Relaxed structures from a DFT study of the Frank partial of vacancy type in SiC (P63mc)

They can include metastable forms and reference structures, such as a clean host or a free molecule. Learned potentials proposed many of the starting structures, and made any amorphous part.

A clean dipole's atoms and cell (178 C and 178 Si atoms), relaxed in r2SCAN:
356
Lattice="15.628 -18.8634 -0.2116 16.3323 18.8634 0.0921 0 0 6.1553" pbc="T T T"
C 16.179 -16.648 -0.177
Si 14.373 -15.99 -0.166
C 14.413 -14.08 -0.151
Si 18.035 -13.458 -0.158
C 18.035 -11.541 -0.151
Si 19.799 -10.811 -0.156
Si 12.636 -13.381 -0.137
C 12.657 -11.465 -0.129
Si 14.46 -10.906 -0.139
Si 9.13 -10.557 -0.11
C 28.734 -0.282 -0.108
Si 26.943 0.386 -0.085
C 27.057 2.351 -0.056
Si 7.461 -2.836 0.002
C 18.066 -1.576 -0.05
Si 19.822 -0.984 0.008
Si 0.469 0.303 0.001
C 19.931 0.828 -0.001
Si 16.544 1.543 -0.038
C 21.826 3.026 0.016
Si 25.358 3.24 -0.026
C 11.433 3.435 0.032
C 16.599 3.409 -0.003
Si 20.098 3.825 0.007
Si 14.864 4.063 0.001
C 4.21 4.815 0.05
C 25.397 5.141 -0.022
C 20.117 5.693 0.007
C 14.84 5.93 0.022
Si 23.66 5.966 -0.002
Si 18.362 6.434 0.012
Si 13.067 6.544 0.047
C 7.71 7.808 0.046
C 23.655 7.861 0
C 18.348 8.318 0.02
C 13.042 8.416 0.049
Si 20.14 8.816 0.013
Si 14.809 9.054 0.035
C 20.144 10.707 0.015
C 14.806 10.942 0.038
Si 16.599 11.544 0.032
Si 5.993 0.14 0.077
Si 21.735 1.156 0.056
C 6.109 2.268 0.081
Si 4.247 2.862 0.054
C 9.547 5.627 0.139
Si 7.708 5.893 0.062
Si 9.451 8.702 0.064
Si 9.632 3.782 0.21
C 7.504 -0.979 0.647
C 22.371 -3.694 1.204
Si 24.367 0.787 1.173
Si 22.425 -5.521 1.303
C 10.279 -1.31 1.316
Si 17.112 -16.016 1.368
C 17.123 -14.106 1.379
C 11.714 -13.981 1.404
Si 15.331 -13.459 1.388
C 15.345 -11.551 1.397
C 20.7 -11.384 1.38
C 9.985 -11.266 1.429
Si 17.137 -10.93 1.39
Si 11.791 -10.776 1.414
Si 22.439 -10.53 1.372
C 17.151 -9.039 1.394
C 11.808 -8.883 1.415
C 22.493 -8.634 1.361
Si 13.602 -8.351 1.408
Si 18.92 -8.355 1.382
Si 8.281 -7.959 1.43
Si 24.23 -7.728 1.375
C 13.608 -6.467 1.413
C 18.914 -6.483 1.382
C 8.279 -6.074 1.425
Si 17.137 -5.916 1.404
Si 11.857 -5.763 1.417
C 24.254 -5.816 1.364
Si 6.52 -5.304 1.444
Si 27.723 -4.784 1.373
C 17.121 -4.051 1.423
C 11.881 -3.903 1.417
C 6.501 -3.464 1.448
Si 15.384 -3.411 1.429
Si 20.592 -3.369 1.392
Si 10.163 -3.159 1.381
C 27.697 -2.846 1.378
Si 25.847 -2.241 1.364
Si 12.051 -0.836 1.407
C 31.489 -0.315 1.424
Si 29.677 0.342 1.44
C 12.241 0.986 1.4
Si 4.858 -2.445 1.488
C 15.458 -1.544 1.455
Si 17.225 -0.95 1.485
C 4.92 -0.439 1.527
C 25.973 -0.244 1.461
Si 3.188 0.271 1.542
C 17.363 0.901 1.503
Si 19.121 1.467 1.537
Si 13.976 1.586 1.454
C 29.772 2.259 1.464
C 24.439 2.681 1.512
Si 27.991 2.954 1.485
C 19.195 3.312 1.545
C 14.014 3.447 1.535
Si 22.743 3.542 1.547
Si 17.465 3.999 1.539
C 22.754 5.426 1.539
Si 26.305 5.687 1.519
Si 21.014 6.237 1.545
C 21 8.123 1.549
Si 22.801 8.573 1.54
C 22.806 10.464 1.539
C 20.752 -1.521 1.558
C 22.575 0.3 1.615
C 3.302 2.207 1.579
Si 6.948 3.106 1.633
Si 12.274 4.061 1.565
C 6.879 5.081 1.593
Si 5.077 5.553 1.588
C 12.211 5.901 1.585
C 17.471 5.863 1.551
Si 10.399 6.343 1.64
Si 15.713 6.542 1.561
C 10.381 8.209 1.607
C 15.696 8.425 1.571
Si 12.128 8.98 1.59
Si 17.48 8.987 1.562
C 12.128 10.874 1.585
C 17.485 10.88 1.567
Si 19.286 11.417 1.559
Si 13.903 11.566 1.579
C 19.31 13.339 1.565
C 13.902 13.479 1.585
Si 17.533 14.057 1.579
C 17.579 15.971 1.596
Si 15.775 16.637 1.606
C 22.221 -1.145 1.714
C 8.822 2.983 1.791
C 7.494 -1.04 2.327
Si 9.333 1.391 2.609
Si 23.047 -2.721 2.684
Si 9.296 -0.752 2.773
C 16.179 -16.648 2.903
Si 14.374 -15.989 2.913
C 14.414 -14.08 2.927
Si 18.035 -13.459 2.917
Si 12.637 -13.381 2.941
C 12.658 -11.465 2.949
C 18.035 -11.542 2.926
Si 14.46 -10.905 2.94
Si 19.8 -10.811 2.918
C 14.476 -9.013 2.945
C 19.829 -8.921 2.917
Si 16.26 -8.415 2.937
Si 21.583 -8.12 2.896
C 16.259 -6.532 2.943
C 21.588 -6.25 2.861
Si 19.778 -5.837 2.917
C 26.85 -5.474 2.911
Si 25.035 -4.995 2.901
C 19.729 -3.993 2.931
C 9.207 -3.649 2.93
C 24.947 -2.967 2.874
Si 7.446 -2.86 2.902
Si 28.637 -2.203 2.928
Si 9.13 -10.556 2.969
C 9.142 -8.667 2.967
Si 10.941 -8.189 2.956
C 10.943 -6.302 2.955
Si 14.499 -5.882 2.953
C 5.627 -5.79 3.009
Si 9.197 -5.533 2.952
C 14.505 -4.014 2.966
Si 17.986 -3.431 2.964
Si 12.769 -3.333 2.962
C 3.948 -3.012 3.039
C 18.071 -1.575 3.025
C 12.844 -1.479 2.967
Si 14.627 -0.908 2.996
C 28.718 -0.277 2.972
Si 6.005 0.12 2.991
Si 26.906 0.397 2.995
C 14.79 0.946 3
Si 16.534 1.543 3.036
Si 11.502 1.641 2.972
C 27.054 2.347 3.022
Si 2.177 -2.283 3.05
Si 19.828 -0.978 3.079
C 2.276 -0.359 3.087
Si 0.47 0.303 3.094
C 19.953 0.832 3.074
Si 21.776 1.154 3.127
C 6.114 2.269 3.139
Si 4.25 2.86 3.122
C 21.835 3.026 3.093
Si 25.344 3.191 3.053
C 16.595 3.409 3.074
C 11.455 3.471 3.116
Si 20.104 3.824 3.084
Si 14.859 4.061 3.079
C 4.21 4.815 3.126
C 25.389 5.116 3.057
C 20.119 5.692 3.084
Si 7.7 5.9 3.141
C 14.838 5.928 3.1
Si 23.661 5.961 3.075
Si 18.364 6.434 3.089
Si 13.064 6.538 3.124
C 7.707 7.812 3.123
C 23.656 7.858 3.075
C 18.349 8.318 3.097
C 13.04 8.412 3.126
Si 9.452 8.701 3.143
Si 20.141 8.817 3.09
Si 14.808 9.053 3.113
C 9.487 10.6 3.129
C 20.145 10.708 3.095
C 14.805 10.942 3.115
Si 21.948 11.175 3.092
Si 11.221 11.452 3.124
Si 16.598 11.544 3.109
C 16.609 13.453 3.116
Si 20.23 13.912 3.11
Si 14.813 14.108 3.124
C 14.832 16.018 3.138
C 9.545 5.652 3.194
Si 9.642 3.834 3.281
C 22.372 -3.688 4.282
Si 17.119 -16.023 4.445
C 22.493 -8.635 4.439
C 24.253 -5.814 4.441
Si 22.425 -5.517 4.381
Si 25.84 -2.236 4.439
C 17.129 -14.11 4.457
C 11.713 -13.981 4.481
Si 15.334 -13.462 4.466
C 15.347 -11.553 4.475
C 20.691 -11.373 4.458
C 9.985 -11.267 4.502
Si 17.138 -10.93 4.468
Si 11.79 -10.776 4.491
Si 22.437 -10.53 4.451
C 17.151 -9.04 4.471
C 11.807 -8.883 4.492
Si 18.921 -8.357 4.46
Si 13.599 -8.347 4.486
Si 8.281 -7.952 4.506
Si 24.229 -7.727 4.453
C 13.6 -6.46 4.491
C 18.915 -6.484 4.459
C 8.289 -6.057 4.499
Si 17.139 -5.916 4.481
Si 11.844 -5.751 4.495
Si 6.562 -5.223 4.528
Si 27.723 -4.783 4.451
C 17.125 -4.052 4.499
C 11.846 -3.879 4.498
Si 15.39 -3.411 4.505
Si 20.591 -3.37 4.469
C 6.612 -3.261 4.538
Si 10.099 -3.134 4.488
C 27.695 -2.844 4.456
C 15.472 -1.544 4.529
C 10.094 -1.253 4.452
Si 11.987 -0.838 4.493
C 31.477 -0.315 4.5
C 25.948 -0.235 4.52
Si 29.674 0.343 4.51
C 12.278 0.971 4.5
C 29.771 2.259 4.541
Si 4.903 -2.413 4.567
C 20.742 -1.522 4.635
Si 17.233 -0.949 4.56
C 5.116 -0.455 4.604
Si 3.26 0.267 4.618
C 17.362 0.902 4.576
Si 19.123 1.467 4.605
Si 13.995 1.581 4.55
C 24.431 2.681 4.601
Si 27.991 2.955 4.558
C 19.195 3.312 4.62
C 14.016 3.444 4.619
Si 22.739 3.544 4.626
Si 17.465 3.998 4.615
C 22.753 5.428 4.619
Si 26.305 5.688 4.588
C 17.471 5.862 4.627
Si 21.014 6.237 4.623
Si 15.713 6.542 4.638
C 21 8.124 4.627
C 15.695 8.424 4.648
Si 22.804 8.568 4.617
Si 17.479 8.986 4.639
C 22.813 10.452 4.616
C 17.482 10.878 4.644
Si 19.282 11.415 4.637
C 19.298 13.333 4.642
C 22.547 0.299 4.674
C 3.323 2.199 4.657
Si 6.921 3.139 4.718
Si 12.279 4.061 4.653
C 6.851 5.112 4.669
Si 5.062 5.569 4.666
C 12.212 5.9 4.672
Si 10.396 6.329 4.728
C 10.378 8.2 4.687
Si 12.127 8.976 4.668
C 12.127 10.872 4.662
Si 13.903 11.566 4.657
C 13.902 13.479 4.662
Si 17.528 14.056 4.656
C 17.569 15.969 4.673
Si 15.77 16.637 4.682
C 22.2 -1.14 4.802
Si 9.243 1.377 4.949
C 8.77 3.148 4.881
Si 24.356 0.793 4.957
Si 23.042 -2.718 5.772
C 21.588 -6.249 5.938
C 14.476 -9.013 6.02
C 19.829 -8.92 5.998
C 9.142 -8.667 6.043
Si 16.26 -8.416 6.014
Si 10.941 -8.189 6.034
Si 21.582 -8.119 5.974
C 16.26 -6.532 6.02
C 10.942 -6.303 6.036
Si 14.501 -5.882 6.029
C 5.625 -5.795 6.046
Si 19.778 -5.836 5.995
Si 9.191 -5.539 6.042
C 26.85 -5.474 5.988
Si 25.034 -4.994 5.979
C 14.509 -4.014 6.039
C 19.728 -3.993 6.01
C 9.194 -3.664 6.038
Si 17.985 -3.432 6.042
Si 12.775 -3.332 6.032
C 24.945 -2.964 5.953
Si 28.64 -2.208 6.006
C 12.856 -1.479 6.022
Si 11.413 1.612 6
C 3.946 -3.012 6.092
Si 2.176 -2.282 6.116
Si 14.635 -0.91 6.059
Si 9.214 -0.579 6.078
C 2.277 -0.359 6.141
C 14.806 0.942 6.085
Si 21.947 11.172 6.147
C 9.487 10.6 6.205
Si 11.221 11.452 6.202
C 16.61 13.453 6.196
Si 20.229 13.912 6.173
Si 14.814 14.106 6.203
C 14.834 16.017 6.217

A clean dipole's atoms and cell (180 C and 180 Si atoms), relaxed in r2SCAN:
360
Lattice="15.9459 -19.0004 0.0069 16.0182 19.0004 0.1043 0 0 6.1553" pbc="T T T"
Si 19.474 -8.436 0.049
C 21.253 -8.998 0.052
C 14.197 -6.488 0.051
C 19.482 -6.548 0.073
Si 15.983 -5.93 0.069
Si 21.237 -5.867 0.076
C 16.033 -4.06 0.106
C 21.255 -4.001 0.096
C 10.711 -3.707 0.068
Si 17.796 -3.438 0.112
Si 12.551 -3.336 0.105
C 8.99 2.863 0.121
Si 21.25 3.991 0.148
C 10.69 5.603 0.117
Si 7.118 5.744 0.067
C 16.012 5.929 0.125
C 21.277 5.852 0.107
Si 12.459 6.373 0.121
Si 17.772 6.571 0.117
C 7.128 7.652 0.065
C 12.469 8.252 0.098
C 17.77 8.464 0.092
Si 10.661 8.679 0.088
Si 15.992 9.078 0.092
C 10.664 10.561 0.066
C 17.876 -1.565 0.152
C 12.694 -1.511 0.188
Si 10.983 -0.871 0.237
Si 16.136 -0.936 0.163
Si 21.361 -0.915 0.152
C 16.129 0.93 0.195
Si 14.392 1.55 0.21
Si 19.542 1.551 0.224
C 14.296 3.409 0.164
C 19.495 3.422 0.158
Si 10.736 3.744 0.156
Si 16.034 4.056 0.155
C 11.046 0.917 0.296
C 21.279 0.915 0.306
Si 9.225 1.023 0.4
Si 6.355 0.231 1.223
C 4.492 -0.357 1.344
C 25.258 0.461 1.345
C 7.999 -3.316 1.406
C 2.627 -2.901 1.443
Si 4.457 -2.305 1.417
Si 0.788 0.324 1.424
C 16.782 -16.753 1.468
C 18.618 -14.201 1.519
C 13.233 -14.037 1.5
Si 15.032 -13.488 1.512
Si 20.406 -13.519 1.548
C 15.042 -11.57 1.542
C 9.732 -11.097 1.518
Si 13.287 -10.821 1.536
C 7.946 -8.384 1.501
Si 11.515 -8.146 1.539
C 6.166 -5.673 1.476
Si 7.971 -5.222 1.462
Si 24.23 -1.105 1.54
C 30.892 -0.306 1.536
Si 27.185 0.531 1.478
C 6.349 2.285 1.479
Si 2.664 2.877 1.468
C 20.402 -11.59 1.574
Si 18.608 -10.997 1.562
C 18.599 -9.097 1.582
C 13.266 -8.93 1.555
C 23.925 -8.75 1.601
Si 16.831 -8.457 1.578
Si 22.119 -8.308 1.597
C 16.845 -6.568 1.605
C 22.119 -6.439 1.611
C 11.521 -6.264 1.557
Si 18.611 -5.938 1.615
Si 13.341 -5.831 1.592
Si 23.866 -5.713 1.601
C 18.648 -4.065 1.644
C 13.4 -3.983 1.639
C 23.845 -3.892 1.598
Si 20.398 -3.406 1.643
Si 9.818 -3.01 1.61
Si 25.498 -2.978 1.593
C 29.11 -2.934 1.566
C 27.366 2.521 1.562
Si 29.187 3.027 1.574
Si 8.039 3.306 1.633
Si 23.879 3.801 1.577
C 8.03 5.216 1.619
C 23.934 5.648 1.589
Si 25.755 6.005 1.601
Si 9.778 6.095 1.648
Si 20.416 6.509 1.644
C 9.798 7.979 1.629
Si 7.983 8.372 1.606
C 15.124 8.422 1.635
C 20.419 8.392 1.622
Si 23.995 8.726 1.608
Si 13.33 8.94 1.632
Si 18.656 9.078 1.626
C 13.32 10.84 1.608
C 18.642 10.977 1.607
Si 11.511 11.296 1.602
Si 22.203 11.417 1.602
Si 16.859 11.633 1.604
C 11.496 13.212 1.59
C 16.841 13.556 1.583
Si 13.217 14.087 1.581
Si 18.639 14.174 1.576
Si 14.971 16.754 1.554
Si 15.185 -3.418 1.651
C 15.28 -1.554 1.7
C 20.493 -1.545 1.685
Si 13.553 -0.916 1.726
Si 18.734 -0.938 1.695
Si 16.961 1.562 1.734
C 11.682 3.32 1.707
C 16.898 3.438 1.697
C 22.094 3.36 1.691
Si 13.412 3.989 1.698
Si 18.643 4.056 1.692
C 13.373 5.84 1.664
C 18.643 5.932 1.659
Si 15.127 6.536 1.66
C 9.952 -1.18 1.806
C 13.571 0.926 1.758
C 18.699 0.927 1.753
Si 11.831 1.505 1.809
Si 22.169 1.514 1.884
C 8.766 -0.069 2.047
C 7.283 -0.558 2.611
Si 24.479 1.276 2.832
Si 7.181 -2.509 2.9
Si 3.565 0.305 2.916
C 14.04 -16.692 3.004
Si 15.873 -16.098 3.013
C 15.913 -14.173 3.046
Si 12.382 -13.296 3.044
Si 8.848 -7.847 3.04
C 8.834 -5.948 3.019
Si 5.313 -4.946 3.007
C 5.346 -3.002 2.967
C 1.717 -0.325 2.953
C 28.059 -0.27 3.039
C 3.586 2.237 2.999
Si 5.404 2.907 3.027
Si 17.713 -13.557 3.062
C 17.717 -11.637 3.093
C 12.384 -11.383 3.07
Si 15.943 -10.969 3.087
Si 21.265 -10.887 3.122
Si 10.638 -10.567 3.06
C 15.936 -9.074 3.109
C 21.253 -8.998 3.13
C 10.601 -8.676 3.071
Si 14.179 -8.366 3.101
Si 19.474 -8.436 3.127
Si 24.799 -8.043 3.141
C 14.197 -6.488 3.129
C 24.801 -6.172 3.139
Si 15.983 -5.93 3.147
Si 10.662 -5.57 3.095
Si 26.522 -5.27 3.135
C 10.711 -3.707 3.146
Si 22.992 -3.318 3.137
C 26.494 -3.34 3.129
Si 28.158 -2.334 3.1
C 23.157 -1.421 3.111
Si 29.96 0.356 3.072
C 24.699 3.094 3.095
Si 26.544 3.326 3.111
C 5.383 4.87 3.08
C 26.602 5.249 3.135
Si 7.118 5.744 3.145
Si 23.076 6.331 3.139
C 7.128 7.652 3.143
C 23.078 8.206 3.146
C 10.664 10.561 3.144
C 21.305 10.848 3.144
C 15.975 10.981 3.147
Si 14.175 11.551 3.143
Si 19.539 11.587 3.142
C 14.148 13.493 3.123
C 19.529 13.508 3.119
Si 15.929 14.188 3.118
C 15.903 16.117 3.096
Si 17.727 16.751 3.084
C 19.482 -6.548 3.15
Si 21.237 -5.867 3.153
C 16.033 -4.06 3.184
C 21.255 -4.001 3.173
Si 17.796 -3.438 3.189
Si 12.551 -3.336 3.183
C 17.876 -1.565 3.23
Si 16.136 -0.936 3.24
Si 21.361 -0.915 3.23
C 8.99 2.863 3.198
C 14.296 3.409 3.242
C 19.495 3.422 3.236
Si 10.736 3.744 3.233
Si 21.25 3.991 3.226
Si 16.034 4.056 3.233
C 10.69 5.603 3.195
C 16.012 5.929 3.203
C 21.277 5.852 3.185
Si 12.459 6.373 3.198
Si 17.772 6.571 3.194
C 12.469 8.252 3.176
C 17.77 8.464 3.169
Si 10.661 8.679 3.165
Si 21.322 8.958 3.156
Si 15.992 9.078 3.17
C 12.694 -1.511 3.266
Si 10.983 -0.871 3.315
C 16.129 0.93 3.273
Si 14.392 1.55 3.287
Si 19.542 1.551 3.302
C 11.046 0.917 3.374
C 21.278 0.915 3.384
Si 9.225 1.023 3.477
Si 6.355 0.231 4.301
C 4.492 -0.357 4.422
C 25.258 0.461 4.423
C 16.782 -16.753 4.546
Si 7.971 -5.222 4.54
C 7.999 -3.316 4.484
C 2.627 -2.901 4.521
Si 4.457 -2.305 4.495
Si 0.788 0.324 4.501
Si 2.664 2.877 4.546
C 18.618 -14.201 4.597
C 13.233 -14.037 4.577
Si 15.032 -13.488 4.59
Si 20.406 -13.519 4.625
C 15.042 -11.57 4.62
C 9.732 -11.097 4.596
Si 18.608 -10.997 4.64
Si 13.287 -10.821 4.614
C 13.267 -8.93 4.633
C 7.946 -8.384 4.579
Si 11.515 -8.146 4.616
C 11.521 -6.264 4.635
C 6.166 -5.673 4.554
C 29.11 -2.934 4.644
Si 24.23 -1.105 4.617
C 30.892 -0.306 4.614
Si 27.186 0.531 4.556
C 6.349 2.285 4.557
C 27.366 2.521 4.64
Si 14.971 16.755 4.631
C 20.402 -11.59 4.652
C 18.599 -9.097 4.659
C 23.925 -8.75 4.679
Si 16.831 -8.457 4.655
Si 22.119 -8.308 4.674
C 16.845 -6.568 4.682
C 22.119 -6.439 4.689
Si 18.611 -5.938 4.693
Si 13.341 -5.831 4.67
Si 23.866 -5.713 4.679
C 18.648 -4.065 4.721
C 13.4 -3.983 4.717
C 23.845 -3.892 4.676
Si 15.185 -3.418 4.729
Si 20.398 -3.406 4.721
Si 9.818 -3.01 4.688
Si 25.498 -2.978 4.67
Si 29.187 3.027 4.652
Si 8.039 3.306 4.711
Si 23.879 3.801 4.655
C 8.03 5.216 4.697
C 23.934 5.648 4.666
C 13.373 5.84 4.742
C 18.643 5.932 4.737
Si 25.755 6.005 4.679
Si 9.778 6.095 4.725
Si 15.127 6.536 4.737
Si 20.416 6.509 4.722
C 9.798 7.979 4.707
Si 7.983 8.372 4.684
C 15.124 8.422 4.713
C 20.419 8.392 4.7
Si 23.995 8.726 4.686
Si 13.33 8.94 4.71
Si 18.656 9.078 4.704
C 13.32 10.84 4.686
C 18.642 10.977 4.684
Si 11.511 11.296 4.68
Si 22.203 11.417 4.68
Si 16.859 11.633 4.682
C 11.496 13.212 4.667
C 16.841 13.556 4.661
Si 13.217 14.087 4.659
Si 18.639 14.174 4.654
C 15.28 -1.554 4.777
C 20.493 -1.545 4.763
Si 13.553 -0.916 4.803
Si 18.734 -0.938 4.773
C 13.571 0.926 4.836
C 18.699 0.927 4.831
Si 16.961 1.562 4.811
C 11.682 3.32 4.784
C 16.898 3.438 4.775
C 22.094 3.36 4.769
Si 13.412 3.989 4.776
Si 18.643 4.056 4.77
C 9.952 -1.18 4.883
Si 11.831 1.505 4.887
Si 22.169 1.514 4.961
C 8.766 -0.069 5.125
C 7.283 -0.558 5.689
Si 24.479 1.276 5.909
C 5.346 -3.002 6.045
Si 7.181 -2.509 5.978
C 1.717 -0.325 6.03
Si 3.565 0.305 5.994
C 14.04 -16.692 6.081
Si 15.873 -16.098 6.09
C 15.913 -14.173 6.124
Si 17.713 -13.557 6.14
Si 12.382 -13.296 6.121
C 12.384 -11.383 6.148
Si 10.638 -10.567 6.138
C 10.601 -8.676 6.149
Si 8.848 -7.847 6.118
C 8.834 -5.948 6.096
Si 5.313 -4.946 6.085
C 28.059 -0.27 6.117
Si 29.96 0.356 6.15
C 3.586 2.237 6.077
Si 5.404 2.907 6.104
C 17.717 -11.637 6.171
Si 15.943 -10.969 6.165
Si 21.265 -10.887 6.2
C 15.936 -9.074 6.187
Si 14.179 -8.366 6.179
Si 24.799 -8.043 6.219
C 24.801 -6.172 6.217
Si 10.662 -5.57 6.173
Si 26.522 -5.27 6.213
Si 22.992 -3.318 6.215
C 26.494 -3.34 6.206
Si 28.158 -2.334 6.178
C 23.157 -1.421 6.189
C 24.699 3.094 6.172
Si 26.544 3.326 6.189
C 5.383 4.87 6.157
C 26.602 5.249 6.213
Si 23.076 6.331 6.217
C 23.078 8.206 6.224
Si 21.322 8.958 6.234
C 21.305 10.848 6.221
C 15.975 10.981 6.225
Si 14.175 11.551 6.221
Si 19.539 11.587 6.219
C 14.148 13.493 6.201
C 19.529 13.508 6.197
Si 15.929 14.188 6.196
C 15.903 16.117 6.173
Si 17.727 16.751 6.161
